Relaxed structures: amorphous SiO2/HfO2 with an oxide layer of 75% Mg and 25% Te

Each slab has the added oxide between SiO2 below and HfO2 above. Learned potentials melted, quenched and relaxed it. DFT then relaxed only its middle, for up to 12 steps.

A slab (Hf24Mg6O106Si24Te2), relaxed in r2SCAN:
162
Lattice="10.5 0 0 0 10.5 0 0 0 29" pbc="T T F"
O 7.487 4.775 5.429
O 4.785 4.361 5.538
O 6.222 2.207 5.701
O 2.153 3.563 5.898
O 9.976 4.324 5.862
O 9.567 6.902 5.894
Si 6.265 3.812 5.987
O 1.538 8.068 6.114
O 0.274 1.742 6.188
Si 8.825 5.439 6.192
O 9.984 9.557 6.283
O 6.051 10.086 6.261
O 8.296 1.01 6.355
Si 0.625 3.317 6.432
Si 3.409 4.463 6.421
O 2.889 5.972 6.443
O 4.306 8.141 6.518
Si 10.488 8.053 6.632
Si 6.728 1.001 6.685
Si 9.77 0.587 6.776
Si 2.859 7.511 6.883
Si 5.507 8.925 7.264
O 6.395 3.799 7.608
O 8.242 5.737 7.678
O 6.797 7.999 7.702
O 0.604 3.731 7.987
O 3.838 4.085 7.955
O 6.477 1.127 8.313
O 0.049 7.833 8.284
O 9.853 0.628 8.382
Si 7.15 6.618 8.495
O 2.609 7.785 8.466
Si 5.287 4.387 8.617
O 4.895 9.647 8.583
O 5.663 5.964 8.683
Si 1.289 8.222 9.243
Si 5.765 0.201 9.42
O 1.383 9.813 9.453
Si 0.484 3.399 9.555
Si 0.358 0.535 9.71
O 1.166 1.941 9.827
O 9.416 3.146 9.884
O 5.249 3.689 10.041
O 7.655 7.189 9.966
O 6.878 9.83 10.203
O 4.922 1.096 10.445
O 1.142 4.644 10.383
O 1.117 7.381 10.583
Si 7.321 8.505 10.931
Si 5.559 2.478 11.042
Si 8.383 3.254 11.137
O 7.627 4.623 11.068
O 10.257 0.196 11.204
O 7.16 2.135 11.166
Si 1.09 5.965 11.357
O 8.772 8.694 11.596
Mg 8.359 6.153 11.73
O 6.387 7.98 12.131
O 10.22 5.874 12.192
O 2.336 6.088 12.399
Si 9.687 9.765 12.424
O 4.879 2.801 12.45
O 9.29 2.932 12.475
O 2.197 2.909 12.66
Si 3.607 3.002 13.446
O 8.956 0.333 13.46
O 10.374 8.805 13.535
O 7.953 6.496 13.605
Hf 0.496 3.378 13.659
Si 6.803 7.635 13.727
O 3.629 4.569 14.018
Si 2.508 5.751 13.99
Mg 9.984 6.796 13.979
Te 7.982 1.839 14.169
O 0.991 5.248 14.431
O 5.383 7.303 14.42
O 7.459 8.863 14.5
O 4.098 2.194 14.793
O 1.328 2.375 14.982
O 9.387 2.753 15.018
O 2.923 6.946 14.984
O 3.724 9.385 15.348
Si 4.255 7.857 15.477
Hf 9.128 9.287 15.53
O 7.63 0.753 15.654
O 0.102 0.044 15.855
O 9.916 7.369 15.908
Mg 1.878 9.714 16.023
Te 4.941 3.761 16.067
Mg 4.28 0.646 16.248
Hf 0.346 1.966 16.682
O 3.31 4.159 16.861
O 2.357 0.916 16.955
O 4.719 7.45 16.973
O 5.414 2.203 17.097
O 0.663 3.971 17.13
Hf 10.452 5.888 17.343
O 8.557 9.611 17.421
O 5.526 10.147 17.528
O 8.702 5.002 17.634
O 8.96 2.024 17.685
O 5.582 4.734 17.718
Hf 7.222 0.762 17.82
O 1.973 9.031 17.84
Mg 3.856 5.953 18.016
Mg 7.072 5.864 18.211
O 1.843 6.03 18.209
O 0.828 2.033 18.771
O 10.206 7.269 18.834
Hf 2.125 0.473 18.894
Hf 1.909 3.799 18.912
O 7.086 7.635 18.87
Hf 5.283 8.724 18.967
O 3.418 2.211 19.145
Hf 8.772 3.501 19.1
O 6.971 2.204 19.217
Hf 5.193 3.215 19.2
Hf 8.84 8.713 19.189
Hf 1.79 7.814 19.308
O 3.775 7.427 19.377
O 0.072 4.544 19.619
O 3.702 4.683 19.627
O 0.26 9.834 19.64
O 7.213 10.069 19.59
O 7.17 4.646 19.703
O 3.729 10.038 19.678
O 1.905 3.47 21.259
O 5.407 3.467 21.257
O 8.902 3.469 21.256
O 1.909 8.72 21.263
O 5.403 8.718 21.256
O 8.904 8.718 21.259
O 1.905 0.748 21.455
O 5.403 0.746 21.456
O 8.905 0.745 21.453
O 1.906 5.998 21.453
O 5.405 5.995 21.451
O 8.905 5.997 21.453
Hf 0.154 4.885 21.741
Hf 3.655 4.883 21.739
Hf 7.154 4.883 21.74
Hf 0.155 10.135 21.744
Hf 3.654 10.133 21.744
Hf 7.153 10.133 21.741
Hf 1.905 2.221 22.843
Hf 5.404 2.221 22.844
Hf 8.903 2.221 22.841
Hf 1.907 7.469 22.845
Hf 5.405 7.47 22.841
Hf 8.905 7.47 22.844
O 0.152 3.517 23.214
O 3.656 3.516 23.215
O 7.155 3.517 23.217
O 0.154 8.766 23.219
O 3.658 8.765 23.221
O 7.152 8.767 23.216
O 0.154 1.076 23.268
O 3.653 1.074 23.27
O 7.155 1.075 23.266
O 0.156 6.324 23.267
O 3.656 6.322 23.266
O 7.155 6.324 23.265

A slab (Hf24Mg6O106Si24Te2), relaxed in r2SCAN:
162
Lattice="10.5 0 0 0 10.5 0 0 0 29" pbc="T T F"
O 8.751 1.072 5.43
O 0.899 1.515 5.547
O 9.747 3.645 5.638
O 7.981 8.925 5.708
O 6.188 0.344 5.908
O 9.071 6.394 5.914
O 3.649 1.097 5.962
Si 9.928 2.061 6.018
Si 7.746 10.481 6.147
O 7.373 4.471 6.287
Si 8.949 4.845 6.419
Si 2.13 1.106 6.545
Si 8.864 7.868 6.589
O 10.311 8.581 6.668
Si 5.07 1.144 6.76
O 5.533 2.681 6.926
O 1.906 10.106 7.122
Si 6.373 3.944 7.437
O 9.815 1.931 7.647
O 2.064 2.247 7.679
O 8.029 0.079 7.753
O 5.334 5.141 7.778
Si 0.784 9.171 7.805
O 9.45 4.824 7.976
O 8.181 7.773 8.074
O 4.922 0.519 8.26
O 1.421 7.861 8.491
Si 9.256 0.728 8.586
O 7.304 3.575 8.731
O 10.433 10.126 8.817
O 3.167 4.187 8.927
Si 4.35 5.271 9.046
Si 2.384 2.801 9.142
O 3.718 6.763 9.126
Si 8.495 4.555 9.284
Si 7.712 7.516 9.6
Si 2.302 7.313 9.704
Si 4.653 0.86 9.817
O 7.893 5.932 9.85
O 3.239 1.663 9.937
O 1.085 3.041 10.036
O 6.19 7.921 10.027
O 8.787 1.169 10.052
O 5.226 4.894 10.318
O 1.644 6.067 10.518
O 4.643 9.939 10.548
O 5.775 1.748 10.55
O 9.27 3.963 10.588
O 8.71 8.351 10.567
O 2.323 8.486 10.826
Si 0.147 3.454 11.255
Si 5.535 8.799 11.263
Si 8.892 1.182 11.655
Si 5.119 4.931 11.937
Si 2.041 5.576 12.02
O 10.285 2.03 12.059
Si 8.389 8.81 12.111
O 6.83 9.33 12.089
Si 6.003 1.981 12.162
O 3.475 4.899 12.18
O 7.637 1.882 12.306
O 0.853 4.484 12.289
O 4.415 8.207 12.309
O 9.284 10.23 12.316
Si 2.802 8.371 12.377
O 5.556 3.493 12.528
O 6.008 6.107 12.469
O 2.18 6.916 13.001
O 5.188 1.052 13.142
O 8.7 7.669 13.146
Mg 0.928 0.635 13.218
Mg 7.694 6.047 13.261
O 2.218 9.563 13.279
O 2.011 2.149 14.135
O 7.622 4.393 14.213
Mg 4.112 1.972 14.437
O 10.113 3.719 14.714
O 0.362 0.018 15
O 8.465 1.758 15.047
Si 8.526 3.383 15.076
O 4.658 5.764 15.22
O 7.275 9.596 15.292
O 3.809 0.319 15.503
O 2.022 4.533 15.537
Hf 2.166 9.553 15.539
Te 1.106 2.936 15.612
Hf 2.926 6.354 15.55
O 1.256 7.736 15.717
Mg 6.1 4.645 15.785
O 3.876 8.292 15.827
Hf 9.011 10.447 15.781
O 4.95 2.969 15.943
Hf 5.435 9.695 15.958
O 8.045 3.874 16.556
O 9.367 8.886 17.23
O 5.734 0.58 17.467
O 9.274 0.905 17.529
O 6.462 5.996 17.472
O 1.863 9.517 17.5
O 2.616 6.513 17.596
O 5.944 8.56 17.603
O 2.625 1.633 17.725
Hf 4.447 2.236 17.695
O 9.499 6.396 17.656
Hf 0.718 7.608 17.794
Hf 7.79 7.607 17.941
Te 8.049 2.494 18.148
Mg 4.2 7.655 18.058
O 9.779 3.301 18.475
O 4.431 3.983 18.702
Hf 2.457 0.136 19.125
Hf 9.468 5.124 19.235
Hf 5.942 5.187 19.218
O 4.031 9.227 19.2
Hf 9.573 10.199 19.229
Mg 2.754 5.356 19.298
O 7.737 9.111 19.319
Hf 5.839 10.072 19.252
O 7.579 3.947 19.412
O 0.466 8.771 19.401
O 0.801 6.032 19.488
O 4.392 1.186 19.648
O 0.699 0.959 19.706
O 7.886 1.165 19.701
O 4.419 6.474 19.676
O 7.81 6.465 19.664
O 2.534 5.216 21.333
O 6.035 5.217 21.33
O 9.542 5.223 21.335
O 2.536 10.468 21.328
O 6.04 10.466 21.329
O 9.534 10.473 21.33
O 2.537 2.494 21.525
O 6.039 2.493 21.524
O 9.537 2.501 21.521
O 2.537 7.743 21.527
O 6.039 7.743 21.525
O 9.539 7.749 21.524
Hf 0.785 1.382 21.81
Hf 4.287 1.38 21.812
Hf 7.789 1.381 21.814
Hf 0.787 6.63 21.819
Hf 4.287 6.63 21.816
Hf 7.789 6.632 21.815
Hf 2.536 3.965 22.916
Hf 6.038 3.965 22.914
Hf 9.538 3.967 22.916
Hf 2.538 9.216 22.913
Hf 6.039 9.216 22.913
Hf 9.538 9.219 22.914
O 0.786 0.011 23.283
O 4.287 0.009 23.285
O 7.786 0.009 23.289
O 0.785 2.817 23.34
O 4.288 2.817 23.338
O 7.789 2.817 23.342
O 0.787 5.26 23.295
O 4.286 5.258 23.288
O 7.785 5.259 23.286
O 0.787 8.07 23.343
O 4.288 8.068 23.339
O 7.789 8.068 23.341

A slab (Hf24Mg6O106Si24Te2), relaxed in r2SCAN:
162
Lattice="10.5 0 0 0 10.5 0 0 0 29" pbc="T T F"
O 8.5 3.417 5.085
O 6.526 1.433 5.603
Si 7.221 2.867 6.004
O 3.839 0.305 6.173
O 5.876 3.805 6.217
Si 9.366 3.855 6.474
Si 5.399 0.698 6.569
O 9.153 5.465 6.627
O 0.466 3.497 6.694
O 6.089 9.77 6.837
O 1.533 9.385 7.024
Si 2.679 0.043 7.321
O 3.312 3.668 7.317
O 8.234 2.994 7.357
O 7.688 7.738 7.415
Si 4.943 3.433 7.528
O 1.906 1.447 7.552
Si 1.785 3.06 7.619
Si 8.811 6.591 7.747
O 5.182 1.82 7.76
O 10.291 7.312 7.94
Si 6.584 8.789 8.004
Si 1.046 8.331 8.203
O 2.461 7.602 8.646
O 5.242 8.067 8.627
O 5.672 4.279 8.708
O 3.459 9.999 8.666
O 8.081 5.749 8.945
O 1.367 3.552 9.116
O 7.314 9.8 9.053
Si 3.756 8.474 9.198
O 0.505 9.265 9.417
Si 6.683 5.197 9.636
O 7.623 1.731 10.141
O 9.53 3.619 10.064
Si 7.627 0.136 10.376
Si 0.577 3.835 10.474
O 5.889 6.198 10.547
O 3.819 8.309 10.784
Si 10.244 9.141 10.831
Si 8.287 2.995 10.868
O 7.149 4.145 10.917
O 9.1 10.316 10.935
O 0.874 5.315 11.077
O 9.602 7.752 11.206
O 6.437 10.346 11.449
O 0.83 2.717 11.667
O 0.854 9.579 11.957
Mg 5.907 5.256 12.243
Si 3.83 7.791 12.295
O 8.817 2.673 12.395
Si 1.392 5.856 12.542
O 2.307 7.235 12.588
O 2.527 4.688 12.828
Si 10.335 2.362 12.897
Si 6.168 9.735 12.899
O 4.867 6.78 12.961
Mg 9.144 7.602 13.013
O 4.485 9.245 12.994
O 7.216 8.565 13.233
O 3.374 2.124 13.484
O 0.088 6.058 13.536
Si 0.656 9.934 13.508
O 10.485 0.916 13.55
Si 3.456 3.735 13.745
O 5.014 4.158 13.701
O 5.934 0.359 14.046
O 7.336 5.521 14.032
O 0.166 3.361 14.188
O 10.064 8.939 14.246
O 2.095 9.925 14.235
Hf 3.814 0.395 14.29
Mg 6.231 7.292 14.27
Mg 9.546 5 14.965
O 7.038 2.806 15.196
O 2.715 3.938 15.195
Te 6.445 4.496 15.446
Si 1.241 3.341 15.474
O 5.122 7.934 15.769
Mg 6.465 1.087 15.892
O 1.46 1.836 15.953
O 7.659 7.883 15.987
O 4.336 0.499 16.18
Hf 9.293 9.256 16.196
Te 2.713 7.56 16.32
O 8.104 0.198 16.431
O 0.409 4.357 16.415
O 8.109 4.923 16.532
O 0.547 10.057 16.764
O 3.592 6.036 16.944
Si 6.291 7.948 16.856
O 1.062 6.954 16.999
Si 1.012 0.994 17.276
O 6.256 6.707 17.947
O 3.16 8.689 17.859
O 6.052 1.26 18.016
O 10.357 1.871 18.011
O 6.063 9.157 17.987
O 9.033 8.837 18.145
Hf 4.327 0.139 18.203
O 2.37 0.936 18.227
Hf 0.944 5.146 18.245
O 2.605 3.813 18.276
O 5.951 4.125 18.369
Mg 7.71 10.466 18.46
Hf 7.739 5.296 18.581
Hf 4.156 5.175 18.721
O 9.69 6.03 18.78
O 2.223 6.196 19.314
Hf 6.162 2.522 19.671
O 7.926 1.427 19.775
O 4.313 1.474 19.777
Hf 2.489 2.444 19.821
Hf 9.408 7.881 19.78
Hf 2.676 8.029 19.808
Hf 6.09 7.979 19.816
Hf 9.768 2.288 19.897
O 4.494 6.755 19.943
O 0.65 3.942 20.024
O 7.914 3.931 20.071
O 7.645 6.693 20.055
O 0.794 8.694 20.136
O 4.341 9.328 20.128
O 4.229 3.927 20.316
O 7.757 9.226 20.272
O 0.879 1.345 20.425
O 2.557 2.82 21.902
O 6.053 2.824 21.905
O 9.559 2.827 21.9
O 2.558 8.071 21.893
O 6.058 8.075 21.897
O 9.557 8.077 21.901
O 2.559 0.098 22.096
O 6.06 0.103 22.09
O 9.559 0.103 22.087
O 2.557 5.346 22.089
O 6.059 5.35 22.092
O 9.556 5.354 22.099
Hf 0.804 4.235 22.384
Hf 4.308 4.231 22.383
Hf 7.808 4.237 22.386
Hf 0.808 9.485 22.379
Hf 4.309 9.485 22.38
Hf 7.809 9.486 22.38
Hf 2.558 1.569 23.486
Hf 6.059 1.568 23.485
Hf 9.559 1.57 23.482
Hf 2.559 6.819 23.477
Hf 6.059 6.821 23.48
Hf 9.559 6.824 23.486
O 0.807 0.42 23.908
O 4.311 0.422 23.907
O 7.809 0.42 23.908
O 0.804 2.862 23.858
O 4.304 2.864 23.862
O 7.81 2.862 23.856
O 0.81 5.673 23.91
O 4.308 5.672 23.903
O 7.806 5.674 23.914
O 0.81 8.114 23.852
O 4.307 8.114 23.851
O 7.808 8.116 23.854

A slab (Hf24Mg6O106Si24Te2), relaxed in r2SCAN:
162
Lattice="10.5 0 0 0 10.5 0 0 0 28" pbc="T T F"
O 1.021 2.878 5.123
O 8.848 3.365 5.102
O 8.934 8.699 5.25
O 9.662 0.844 5.253
O 3.728 3.622 5.288
O 1.872 5.429 5.309
O 8.555 5.945 5.332
O 5.6 1.878 5.591
Si 10.038 2.383 5.642
O 6.349 4.383 5.584
Si 2.183 3.877 5.718
Si 7.954 4.515 5.849
O 3.03 7.819 5.937
Si 5.149 3.364 6.036
Si 8.817 10.15 5.985
Si 9.135 7.288 6.051
O 4.617 9.996 6.105
O 7.244 10.468 6.101
O 0.26 7.228 6.229
Si 1.817 6.752 6.264
Si 5.798 0.552 6.481
Si 4.233 8.568 6.771
O 5.679 7.827 6.966
O 10.024 2.492 7.27
O 2.139 3.711 7.339
O 8.223 7.359 7.41
O 8.171 4.303 7.464
O 9.385 9.998 7.486
O 4.959 3.397 7.664
O 2.187 6.271 7.776
O 5.723 0.973 8.063
Si 6.803 7.678 8.135
Si 9.48 3.697 8.212
O 3.115 0.865 8.342
O 0.044 4.913 8.315
O 3.749 8.803 8.286
O 1.15 9.013 8.283
Si 1.66 4.864 8.371
Si 4.431 1.951 8.501
Si 10.202 9.527 8.767
Si 2.594 9.813 8.81
O 6.384 6.438 9.099
O 7.005 8.968 9.126
O 9.148 2.959 9.586
O 9.461 8.357 9.664
O 2.344 4.572 9.802
O 10.336 0.193 9.91
O 4.146 2.582 9.987
Si 8.026 8.707 10.363
O 2.458 9.77 10.41
O 8.145 5.116 10.537
Si 6.902 6.117 10.592
Si 3.028 3.473 10.786
Si 8.682 3.669 10.944
O 1.799 2.579 11.347
O 7.475 7.485 11.25
O 5.771 5.511 11.525
O 8.314 9.885 11.472
O 7.525 2.768 11.609
O 4.772 9.249 11.585
Si 3.225 9.409 11.811
Te 10.234 10.092 11.827
O 9.98 3.902 11.882
O 3.675 4.177 12.105
O 10.106 1.406 12.279
Si 0.546 2.749 12.339
O 2.447 8.056 12.418
O 2.795 0.154 12.834
Si 5.026 4.817 12.756
O 10.34 7.63 13.042
Mg 5.974 9.598 12.993
Si 7.015 2.489 13.116
O 6.572 0.965 13.426
O 5.877 3.598 13.431
Si 1.355 7.598 13.541
O 0.884 3.101 13.858
O 4.721 5.855 13.954
O 9.462 9.902 13.996
O 8.303 2.652 14.136
O 6.884 8.226 14.075
Mg 8.766 7.798 14.203
O 1.588 6.227 14.373
O 4.511 9.22 14.418
Mg 8.134 0.664 14.57
O 1.545 8.833 14.743
Hf 2.959 10.361 14.776
Hf 9.867 3.665 15.097
Mg 3.138 5.253 15.064
O 9.266 5.533 15.166
Hf 5.295 7.579 15.197
O 1.313 0.847 15.645
Hf 0 9.851 15.782
Mg 0.505 6.392 16.054
O 3.572 6.799 16.128
O 9.514 7.972 16.226
O 8.922 0.647 16.334
O 3.804 0.806 16.397
O 3.655 3.922 16.382
O 0.899 3.951 16.442
O 6.813 6.975 16.454
Mg 2.412 2.346 16.615
O 8.538 3.526 16.672
Hf 8.102 5.519 16.975
O 4.879 8.71 17.06
Te 6.721 2.531 17.161
O 6.336 4.365 17.448
O 1.265 7.581 17.474
O 10.045 5.743 17.856
Hf 3.197 7.51 17.93
O 0.167 9.809 17.88
Hf 4.231 4.33 18.215
Hf 4.398 0.153 18.276
Hf 9.365 0.753 18.318
O 5.149 2.282 18.305
Hf 9.89 7.919 18.286
Hf 6.325 7.861 18.356
O 0.006 2.327 18.505
Hf 0.747 4.111 18.475
O 4.961 6.338 18.466
O 2.561 2.938 18.634
O 7.75 2.091 18.672
O 2.505 5.63 18.736
O 7.864 6.45 18.745
O 8.27 9.266 18.677
O 2.886 9.465 18.76
O 5.798 9.625 19.121
O 4.016 0.737 20.408
O 9.264 0.734 20.388
O 4.014 4.235 20.407
O 9.264 4.229 20.392
O 4.017 7.731 20.406
O 9.264 7.734 20.39
O 1.488 0.733 20.595
O 6.735 0.73 20.592
O 1.49 4.229 20.598
O 6.735 4.231 20.585
O 1.491 7.734 20.597
O 6.736 7.73 20.582
Hf 2.606 2.481 20.893
Hf 7.853 2.481 20.87
Hf 2.607 5.982 20.89
Hf 7.854 5.98 20.87
Hf 2.605 9.483 20.889
Hf 7.852 9.48 20.869
Hf 0.012 0.73 21.978
Hf 5.271 0.729 21.989
Hf 0.016 4.228 21.98
Hf 5.272 4.23 21.986
Hf 0.015 7.731 21.977
Hf 5.273 7.728 21.985
O 9.221 2.48 22.345
O 9.222 5.981 22.344
O 9.22 9.486 22.343
O 1.163 2.478 22.414
O 3.977 2.485 22.366
O 6.42 2.481 22.403
O 1.162 5.981 22.407
O 3.976 5.982 22.366
O 6.42 5.98 22.401
O 1.161 9.481 22.41
O 3.976 9.483 22.361
O 6.419 9.475 22.403

A slab (Hf24Mg6O106Si24Te2), relaxed in r2SCAN:
162
Lattice="10.5 0 0 0 10.5 0 0 0 29" pbc="T T F"
O 0.058 4.29 5.363
O 0.013 8.662 5.355
O 8.322 10.027 5.434
O 9.067 2.102 5.472
O 1.52 6.485 5.606
O 8.272 7.332 5.629
O 2.605 4.09 5.728
O 2.578 8.879 5.695
O 6.614 1.457 5.753
O 8.034 4.657 5.825
Si 9.26 3.594 6.032
Si 9.034 8.709 6.005
Si 8.101 0.973 6.108
Si 1.323 4.971 6.103
Si 1.286 8.006 6.083
O 4.821 10.1 6.118
O 4.25 2.17 6.212
O 4.728 7.453 6.249
Si 3.943 8.838 6.545
Si 5.319 1.043 6.608
Si 3.852 3.66 6.641
O 4.949 4.838 6.551
Si 8.076 6.075 6.632
Si 5.199 6.271 7.255
O 6.773 6.34 7.516
O 9.481 3.463 7.649
O 9.126 8.83 7.629
O 8.233 0.871 7.731
O 1.112 4.947 7.731
O 9.29 6.03 7.714
O 1.049 8.034 7.696
O 3.565 8.89 8.124
O 5.707 0.946 8.198
O 3.523 3.583 8.201
Si 10.117 4.784 8.353
Si 10.39 8.672 8.632
O 4.507 6.543 8.703
Si 7.152 0.854 8.95
O 1.491 1.993 8.977
O 0.458 10.039 9.279
Si 3.886 7.893 9.397
Si 2.865 2.846 9.469
O 7.258 9.938 9.669
O 10.048 4.763 9.915
O 9.827 7.814 9.892
Si 0.756 0.953 9.993
O 7.274 1.953 10.189
O 3.845 1.913 10.268
O 2.617 7.769 10.316
O 5.18 8.437 10.255
O 9.859 1.583 10.517
O 2.277 4.019 10.46
Si 6.404 9.238 10.864
O 1.64 0.398 11.334
Mg 5.372 1.606 11.286
Si 8.534 2.088 11.315
Si 9.102 7.784 11.351
Mg 1.521 8.789 11.429
Si 9.67 4.89 11.461
O 7.579 8.32 11.537
O 8.722 3.632 11.775
O 8.878 6.24 11.786
Si 1.871 4.052 12.001
O 5.934 10.289 11.984
O 0.57 4.978 12.261
O 10.154 8.566 12.279
O 8.236 1.275 12.64
O 1.401 2.61 12.564
Si 1.899 1.1 12.853
O 5.534 2.612 12.856
O 3.122 4.529 12.893
O 4.372 7.239 13.333
O 2.048 8.797 13.282
O 3.393 1.114 13.529
Mg 6.981 10.339 13.727
O 0.788 0.498 13.84
Te 6.254 6.884 13.804
Mg 9.511 1.319 14.104
Si 4.723 2.043 14.063
Si 3.042 7.891 14.141
Hf 10.43 9.034 14.341
O 2.089 6.549 14.484
O 8.788 10.001 14.456
Te 3.522 5.035 14.675
O 6.508 8.415 14.821
O 5.58 1.003 15.031
O 4.231 3.223 15.089
O 6.113 5.606 15.146
O 9.943 7.264 15.065
O 9.909 4.307 15.254
O 3.552 8.569 15.454
O 2.07 4.344 15.744
O 10.027 1.713 15.898
Hf 0.48 5.865 15.869
Mg 3.861 10.355 15.911
O 0.559 9.476 16.324
O 2.792 1.516 16.449
O 7.438 3.205 16.692
Hf 9.484 3.377 16.861
Mg 6.389 8.178 16.91
Hf 0.996 0.933 16.981
O 5.418 9.976 17.066
Hf 6.278 1.339 17.235
Hf 6.159 4.681 17.178
O 4.151 5.172 17.218
O 1.813 6.742 17.323
Hf 2.965 3.368 17.373
O 7.178 6.365 17.396
O 8.16 0.848 17.564
O 9.813 5.388 17.605
O 0.892 2.83 17.748
O 4.944 2.812 17.661
O 2.775 9.879 17.794
Hf 1.298 8.532 17.995
O 7.969 8.614 18.092
O 4.821 7.7 18.427
Hf 8.673 6.748 18.695
Hf 3.404 6.253 18.788
O 0.424 0.157 18.86
Hf 4.438 9.614 18.883
Hf 8.887 10.191 18.928
O 5.772 0.684 19.132
O 10.188 8.076 19.118
O 2.485 4.434 19.198
O 6.582 4.555 19.172
O 2.292 7.675 19.69
O 8.116 1.568 20.208
O 3.073 10.269 20.405
O 0.052 2.397 20.484
O 10.188 5.673 20.501
O 7.923 6.722 20.608
O 4.506 5.936 20.724
O 8.095 9.552 20.664
O 5.411 9.31 20.805
Hf 1.299 0.759 21.005
Hf 1.014 4.105 20.97
Hf 5.998 4.417 20.991
Hf 6.44 0.656 21.073
O 5.303 2.495 21.146
Hf 0.906 7.366 21.227
O 0.448 9.335 21.342
O 2.326 2.655 21.497
Hf 6.577 7.839 21.753
Hf 8.997 2.341 21.916
O 7.631 3.836 22.037
O 1.942 5.561 21.976
Hf 8.786 5.649 22.133
Hf 3.785 9.475 22.208
O 6.508 5.912 22.439
O 2.489 7.889 22.434
Hf 9.17 9.619 22.374
O 10.318 0.891 22.526
Hf 3.796 6.149 22.539
O 7.82 0.797 22.581
Hf 3.913 2.246 22.579
O 10.094 4.029 22.558
O 9.869 7.308 22.619
O 2.591 0.538 22.738
O 5.104 0.556 22.699
O 4.874 7.862 22.972
O 4.243 4.196 23.053
O 7.636 8.597 23.146

A slab (Hf24Mg6O106Si24Te2), relaxed in r2SCAN:
162
Lattice="10.5 0 0 0 10.5 0 0 0 28" pbc="T T F"
O 4.976 3.59 5.014
O 7.311 4.863 5.066
O 5.118 6.359 5.075
O 6.064 8.851 5.127
O 5.819 0.955 5.216
O 8.28 0.032 5.347
O 8.697 2.614 5.32
O 0.345 1.408 5.393
O 3.318 1.573 5.493
Si 5.746 4.946 5.531
O 3.46 8.271 5.73
Si 4.845 2.131 5.766
O 9.864 5.05 5.824
Si 5.002 7.804 5.804
Si 6.719 10.214 5.751
Si 9.296 1.217 5.897
Si 8.514 4.124 5.878
Si 1.825 1.175 6.071
O 1.703 10.051 6.076
O 1.164 7.209 6.282
Si 2.095 8.552 6.556
Si 0.31 5.913 6.856
O 5.679 4.941 7.163
O 5.481 2.404 7.277
O 1.847 2.175 7.359
O 7.958 3.794 7.375
O 5.318 7.782 7.404
O 6.62 9.999 7.389
O 9.252 0.925 7.526
O 1.253 4.799 7.588
Si 6.4 3.652 7.847
O 9.771 6.56 7.881
O 2.117 8.838 8.155
Si 1.799 3.466 8.337
Si 5.643 9.071 8.338
O 8.858 8.914 8.555
O 4.357 10.012 8.656
Si 9.828 1.643 8.925
Si 9.052 7.356 9.023
O 0.368 2.868 9.083
O 3.045 3.767 9.188
O 6.243 3.404 9.443
O 7.784 6.488 9.417
Si 2.98 9.518 9.388
O 10.37 0.279 9.719
O 8.488 2.08 9.705
O 6.188 8.522 9.74
Si 9.4 9.534 9.976
O 5.248 6.017 10.088
Mg 4.507 4.318 10.181
O 2.705 0.436 10.289
Si 6.463 6.968 10.302
O 9.868 7.951 10.426
Si 7.253 2.668 10.541
O 2.966 8.337 10.518
O 6.552 1.284 11.149
O 8.436 9.811 11.276
O 4.178 2.833 11.468
O 7.541 3.741 11.629
Te 3.81 1.116 11.781
O 7.067 7.19 11.781
Si 2.985 7.65 11.99
Si 7.337 0.242 12.163
O 1.721 6.614 12.297
Mg 8.729 7.932 12.284
O 0.089 2.94 12.359
O 0.701 0.216 12.531
Mg 9.121 4.141 12.472
O 4.312 7.006 12.482
O 9.527 6.074 12.802
O 6.307 9.767 12.836
O 2.65 8.945 13.036
Si 0.743 1.755 13.117
Mg 5.902 7.895 13.128
O 8.274 1.1 13.17
O 2.415 1.911 13.3
Si 0.439 6.722 13.262
O 0.068 8.357 13.26
Si 1.179 9.528 13.502
O 8.607 3.92 14.505
O 6.449 5.939 14.475
O 0.157 1.536 14.642
O 4.377 0.835 14.688
O 4.811 3.724 14.731
Te 4.635 5.607 14.807
O 0.417 6.317 14.816
O 8.069 7.78 14.793
Hf 8.605 1.979 14.908
O 5.005 8.095 14.92
Mg 3.645 9.449 14.952
O 1.601 9.876 15.035
Hf 8.702 5.858 15.145
Hf 3.214 2.586 15.197
O 2.201 4.265 15.188
O 6.981 1.001 15.653
Si 5.422 0.832 15.954
Hf 6.563 7.767 16.128
Hf 1.335 5.395 16.528
Hf 0.704 0.464 16.619
O 9.604 2.035 16.731
O 4.969 5.903 16.731
O 4.8 10.007 16.734
O 2.212 1.96 16.845
O 4.967 2.183 16.801
O 9.848 5.399 16.847
O 9.682 9.743 16.798
O 7.582 6.184 16.87
O 2.463 6.874 17.109
O 7.032 8.82 17.707
O 2.003 9.948 17.824
O 2.22 4.524 18.122
O 7.432 3.845 18.355
Hf 3.718 5.93 18.361
Hf 5.939 2.505 18.541
Hf 8.69 5.752 18.492
Hf 8.67 9.537 18.451
Hf 3.756 9.637 18.476
O 7.39 1.122 18.552
Hf 8.996 2.434 18.553
Mg 2.862 2.732 18.645
O 9.999 0.722 19.048
O 4.627 4.058 19.029
O 9.421 7.648 18.955
O 4.413 7.765 19.003
O 4.497 0.925 19.083
O 9.89 4.21 19.099
O 3.306 2.483 20.678
O 8.557 2.479 20.677
O 3.309 5.976 20.673
O 8.556 5.981 20.673
O 3.306 9.493 20.67
O 8.555 9.492 20.669
O 0.582 2.482 20.876
O 5.832 2.478 20.867
O 0.579 5.979 20.87
O 5.83 5.974 20.873
O 0.579 9.483 20.866
O 5.829 9.478 20.87
Hf 4.713 0.729 21.159
Hf 9.963 0.732 21.161
Hf 4.714 4.225 21.164
Hf 9.965 4.228 21.165
Hf 4.719 7.727 21.16
Hf 9.966 7.731 21.157
Hf 2.05 2.48 22.264
Hf 7.297 2.476 22.259
Hf 2.051 5.979 22.255
Hf 7.302 5.975 22.258
Hf 2.05 9.483 22.254
Hf 7.302 9.48 22.255
O 3.339 0.732 22.632
O 8.588 0.728 22.634
O 3.341 4.23 22.636
O 8.589 4.23 22.633
O 3.343 7.732 22.625
O 8.593 7.732 22.626
O 0.897 0.728 22.688
O 6.146 0.729 22.684
O 0.901 4.232 22.69
O 6.149 4.224 22.689
O 0.904 7.731 22.678
O 6.154 7.726 22.685
